Relaxed surfaces of Mg2GaF7 (P42/mnm)

Miller indices refer to the conventional cell with roughly a = 4.7 Å, c = 21.1 Å. A slab's termination, or an adsorbate's site, needn't be the most stable one. Unless it was free, the lattice is the bulk crystal's, which may come from another functional.

A (110) slab (84 F, 12 Ga and 24 Mg atoms), relaxed in r2SCAN:
120
Lattice="6.57 0 0 0 20.9147 0 0 0 24.5543" pbc="T T F"
F 0 8.783 7.2
F 0 12.131 7.2
F 3.285 0 7.589
F 3.285 2.934 7.643
F 3.285 17.981 7.643
F 3.285 6.053 7.786
F 3.285 14.861 7.786
Ga 3.285 1.478 8.802
F 1.416 1.601 8.839
F 5.154 1.601 8.839
Mg 3.285 4.462 8.828
Mg 3.285 16.452 8.828
F 1.416 19.314 8.839
F 5.154 19.314 8.839
Ga 3.285 19.437 8.802
F 1.241 4.444 8.879
F 5.329 4.444 8.879
Ga 0 9.007 8.938
Ga 0 11.908 8.938
F 1.241 16.47 8.879
F 5.329 16.47 8.879
Mg 0 2.849 9.041
F 1.302 7.438 9.013
F 5.268 7.438 9.013
F 1.252 10.457 9.035
F 5.318 10.457 9.035
F 1.302 13.477 9.013
F 5.268 13.477 9.013
Mg 0 18.066 9.041
Mg 0 5.951 9.093
Mg 3.285 7.403 9.104
Mg 3.285 13.512 9.104
Mg 0 14.964 9.093
F 3.285 0 10.02
F 3.285 2.907 10.216
F 3.285 18.008 10.216
F 3.285 5.858 10.33
F 3.285 15.057 10.33
F 3.285 8.809 10.43
F 3.285 12.106 10.43
F 0 8.816 10.783
F 0 12.099 10.783
F 0 0 11.034
F 0 2.933 10.995
F 0 5.973 11.019
F 0 14.942 11.019
F 0 17.982 10.995
Ga 0 1.434 12.277
F 1.825 1.566 12.277
F 4.746 1.566 12.277
Mg 3.285 2.82 12.277
F 1.978 4.393 12.277
F 4.592 4.393 12.277
Mg 0 4.474 12.277
Mg 3.285 5.87 12.277
F 2.012 7.482 12.277
F 4.558 7.482 12.277
Mg 0 7.602 12.277
Ga 3.285 8.984 12.277
F 2.072 10.457 12.277
F 4.498 10.457 12.277
Ga 3.285 11.931 12.277
Mg 0 13.312 12.277
F 2.012 13.432 12.277
F 4.558 13.432 12.277
Mg 3.285 15.044 12.277
Mg 0 16.441 12.277
F 1.978 16.521 12.277
F 4.592 16.521 12.277
Mg 3.285 18.095 12.277
F 1.825 19.348 12.277
F 4.746 19.348 12.277
Ga 0 19.48 12.277
F 0 0 13.52
F 0 5.973 13.535
F 0 14.942 13.535
F 0 2.933 13.559
F 0 17.982 13.559
F 0 8.816 13.771
F 0 12.099 13.771
F 3.285 8.809 14.124
F 3.285 12.106 14.124
F 3.285 5.858 14.224
F 3.285 15.057 14.224
F 3.285 2.907 14.338
F 3.285 18.008 14.338
F 3.285 0 14.534
Mg 0 2.849 15.514
Mg 0 5.951 15.462
F 1.302 7.438 15.541
Mg 3.285 7.403 15.45
F 5.268 7.438 15.541
F 1.252 10.457 15.519
F 5.318 10.457 15.519
F 1.302 13.477 15.541
Mg 3.285 13.512 15.45
F 5.268 13.477 15.541
Mg 0 14.964 15.462
Mg 0 18.066 15.514
Ga 0 9.007 15.616
Ga 0 11.908 15.616
F 1.416 1.601 15.715
F 5.154 1.601 15.715
F 1.241 4.444 15.676
F 5.329 4.444 15.676
Mg 3.285 4.462 15.726
F 1.241 16.47 15.676
Mg 3.285 16.452 15.726
F 5.329 16.47 15.676
F 1.416 19.314 15.715
F 5.154 19.314 15.715
Ga 3.285 1.478 15.752
Ga 3.285 19.437 15.752
F 3.285 6.053 16.768
F 3.285 14.861 16.768
F 3.285 2.934 16.911
F 3.285 17.981 16.911
F 3.285 0 16.965
F 0 8.783 17.354
F 0 12.131 17.354

A (110) slab with CO added as an adsorbate (1 C, 84 F, 12 Ga, 24 Mg and 1 O atoms), relaxed in r2SCAN with the first 80 atoms held:
122
Lattice="6.57 0 0 0 20.9147 0 0 0 24.5543" pbc="T T F"
F 0 8.783 5.95
F 0 12.131 5.95
F 3.285 0 6.339
F 3.285 2.934 6.393
F 3.285 17.981 6.393
F 3.285 6.053 6.536
F 3.285 14.861 6.536
Ga 3.285 1.478 7.552
F 1.416 1.601 7.589
F 5.154 1.601 7.589
F 1.241 4.444 7.629
F 5.329 4.444 7.629
Mg 3.285 4.462 7.578
F 1.241 16.47 7.629
Mg 3.285 16.452 7.578
F 5.329 16.47 7.629
F 1.416 19.314 7.589
F 5.154 19.314 7.589
Ga 3.285 19.437 7.552
Ga 0 9.007 7.688
Ga 0 11.908 7.688
Mg 0 2.849 7.791
Mg 0 5.951 7.843
F 1.302 7.438 7.763
F 5.268 7.438 7.763
F 1.252 10.457 7.785
F 5.318 10.457 7.785
F 1.302 13.477 7.763
F 5.268 13.477 7.763
Mg 0 14.964 7.843
Mg 0 18.066 7.791
Mg 3.285 7.403 7.854
Mg 3.285 13.512 7.854
F 3.285 0 8.77
F 3.285 2.907 8.966
F 3.285 18.008 8.966
F 3.285 5.858 9.08
F 3.285 15.057 9.08
F 3.285 8.809 9.18
F 3.285 12.106 9.18
F 0 8.816 9.533
F 0 12.099 9.533
F 0 2.933 9.745
F 0 17.982 9.745
F 0 0 9.784
F 0 5.973 9.769
F 0 14.942 9.769
Ga 0 1.434 11.027
F 1.825 1.566 11.027
F 4.746 1.566 11.027
Mg 3.285 2.82 11.027
F 1.978 4.393 11.027
F 4.592 4.393 11.027
Mg 0 4.474 11.027
Mg 3.285 5.87 11.027
F 2.012 7.482 11.027
F 4.558 7.482 11.027
Mg 0 7.602 11.027
Ga 3.285 8.984 11.027
F 2.072 10.457 11.027
F 4.498 10.457 11.027
Ga 3.285 11.931 11.027
Mg 0 13.312 11.027
F 2.012 13.432 11.027
F 4.558 13.432 11.027
Mg 3.285 15.044 11.027
Mg 0 16.441 11.027
F 1.978 16.521 11.027
F 4.592 16.521 11.027
Mg 3.285 18.095 11.027
F 1.825 19.348 11.027
F 4.746 19.348 11.027
Ga 0 19.48 11.027
F 0 0 12.27
F 0 2.933 12.309
F 0 5.973 12.285
F 0 14.942 12.285
F 0 17.982 12.309
F 0 8.816 12.521
F 0 12.099 12.521
F 3.285 8.808 12.868
F 3.285 12.108 12.877
F 3.285 5.891 12.99
F 3.285 15.061 12.973
F 3.285 2.906 13.082
F 3.285 18.007 13.089
F 3.285 -0.001 13.281
Mg 0 5.933 14.202
Mg 3.285 13.52 14.193
Mg 0 14.964 14.21
Mg 0 2.841 14.262
F 1.281 7.429 14.306
F 5.289 7.429 14.305
Mg 3.285 7.459 14.284
F 1.251 10.451 14.268
F 5.319 10.451 14.267
F 1.3 13.472 14.298
F 5.27 13.472 14.297
Mg 0 18.067 14.262
F 1.241 4.433 14.418
F 5.329 4.433 14.418
Ga 0 8.985 14.36
Ga 0 11.9 14.362
F 1.241 16.469 14.426
F 5.329 16.469 14.425
Ga 3.285 1.482 14.498
F 1.416 1.593 14.462
F 5.155 1.593 14.462
Mg 3.285 4.474 14.458
Mg 3.285 16.458 14.477
F 1.416 19.313 14.466
F 5.154 19.313 14.466
Ga 3.285 19.441 14.502
F 3.285 6.03 15.54
F 3.285 14.863 15.517
F 3.285 2.94 15.649
F 3.285 0.003 15.713
F 3.285 17.984 15.663
C 3.285 9.087 16.011
F 6.569 8.832 16.114
F 6.569 12.108 16.104
O 3.284 9.825 16.852

A (110) slab with CO added as an adsorbate (1 C, 84 F, 12 Ga, 24 Mg and 1 O atoms), relaxed in r2SCAN with the first 80 atoms held:
122
Lattice="6.57 0 0 0 20.9147 0 0 0 24.5543" pbc="T T F"
F 0 8.783 5.95
F 0 12.131 5.95
F 3.285 0 6.339
F 3.285 2.934 6.393
F 3.285 17.981 6.393
F 3.285 6.053 6.536
F 3.285 14.861 6.536
Ga 3.285 1.478 7.552
F 1.416 1.601 7.589
F 5.154 1.601 7.589
F 1.241 4.444 7.629
F 5.329 4.444 7.629
Mg 3.285 4.462 7.578
F 1.241 16.47 7.629
Mg 3.285 16.452 7.578
F 5.329 16.47 7.629
F 1.416 19.314 7.589
F 5.154 19.314 7.589
Ga 3.285 19.437 7.552
Ga 0 9.007 7.688
Ga 0 11.908 7.688
Mg 0 2.849 7.791
Mg 0 5.951 7.843
F 1.302 7.438 7.763
F 5.268 7.438 7.763
F 1.252 10.457 7.785
F 5.318 10.457 7.785
F 1.302 13.477 7.763
F 5.268 13.477 7.763
Mg 0 14.964 7.843
Mg 0 18.066 7.791
Mg 3.285 7.403 7.854
Mg 3.285 13.512 7.854
F 3.285 0 8.77
F 3.285 2.907 8.966
F 3.285 18.008 8.966
F 3.285 5.858 9.08
F 3.285 15.057 9.08
F 3.285 8.809 9.18
F 3.285 12.106 9.18
F 0 8.816 9.533
F 0 12.099 9.533
F 0 2.933 9.745
F 0 17.982 9.745
F 0 0 9.784
F 0 5.973 9.769
F 0 14.942 9.769
Ga 0 1.434 11.027
F 1.825 1.566 11.027
F 4.746 1.566 11.027
Mg 3.285 2.82 11.027
F 1.978 4.393 11.027
F 4.592 4.393 11.027
Mg 0 4.474 11.027
Mg 3.285 5.87 11.027
F 2.012 7.482 11.027
F 4.558 7.482 11.027
Mg 0 7.602 11.027
Ga 3.285 8.984 11.027
F 2.072 10.457 11.027
F 4.498 10.457 11.027
Ga 3.285 11.931 11.027
Mg 0 13.312 11.027
F 2.012 13.432 11.027
F 4.558 13.432 11.027
Mg 3.285 15.044 11.027
Mg 0 16.441 11.027
F 1.978 16.521 11.027
F 4.592 16.521 11.027
Mg 3.285 18.095 11.027
F 1.825 19.348 11.027
F 4.746 19.348 11.027
Ga 0 19.48 11.027
F 0 0 12.27
F 0 2.933 12.309
F 0 5.973 12.285
F 0 14.942 12.285
F 0 17.982 12.309
F 0 8.816 12.521
F 0 12.099 12.521
F 3.285 8.807 12.876
F 3.285 12.112 12.87
F 3.285 5.854 12.974
F 3.285 15.034 12.985
F 3.284 2.908 13.09
F 3.284 18.011 13.083
F 3.283 0.003 13.282
Mg 0 5.951 14.211
Mg 3.285 7.397 14.194
Mg 0 14.977 14.205
Mg 6.569 2.849 14.263
F 1.301 7.44 14.297
F 5.269 7.44 14.297
F 1.251 10.46 14.266
F 5.319 10.459 14.267
F 1.286 13.483 14.308
Mg 3.285 13.478 14.262
F 5.285 13.483 14.308
Mg -0.001 18.073 14.262
F 1.241 4.445 14.426
F 5.329 4.446 14.426
Ga 0 9.012 14.363
Ga 0 11.921 14.364
F 1.24 16.481 14.419
F 5.33 16.48 14.419
Ga 3.285 1.476 14.503
F 1.415 1.603 14.469
F 5.154 1.602 14.466
Mg 3.285 4.459 14.478
Mg 3.285 16.449 14.46
F 1.415 19.321 14.464
F 5.154 19.322 14.461
Ga 3.285 19.437 14.499
F 3.285 6.053 15.518
F 3.285 14.888 15.532
F 3.285 0 15.714
F 3.286 2.933 15.664
F 3.286 17.98 15.652
O 3.285 11.996 15.903
F 0.001 8.802 16.105
F 0.001 12.083 16.116
C 3.281 11.286 16.784
